Relaxed crystal structures

Rb2Al2As2O7 (R-3m), relaxed in r2SCAN:
{"group": "R-3m", "cell": {"a": 5.477, "c": 26.36}, "sites": [["O", "3a", 0, 0, 0], ["Al", "6c", 0, 0, 0.064], ["As", "6c", 0, 0, 0.3918], ["Rb", "6c", 0, 0, 0.1989], ["O", "18h", 0.1706, 0.8294, 0.0922]]}

Si2O(PO4)2 (R-3m), relaxed in r2SCAN:
{"group": "R-3m", "cell": {"a": 5.324, "c": 21.931}, "sites": [["O", "3a", 0, 0, 0], ["Si", "6c", 0, 0, 0.074], ["P", "6c", 0, 0, 0.2271], ["O", "6c", 0, 0, 0.159], ["O", "18h", 0.8193, 0.1807, 0.0791]]}

Rb2B2As2O7 (R-3m), relaxed in r2SCAN:
{"group": "R-3m", "cell": {"a": 5.043, "c": 24.58}, "sites": [["O", "3a", 0, 0, 0], ["B", "6c", 0, 0, 0.0569], ["As", "6c", 0, 0, 0.377], ["Rb", "6c", 0, 0, 0.2003], ["O", "18h", 0.1585, 0.8415, 0.0816]]}
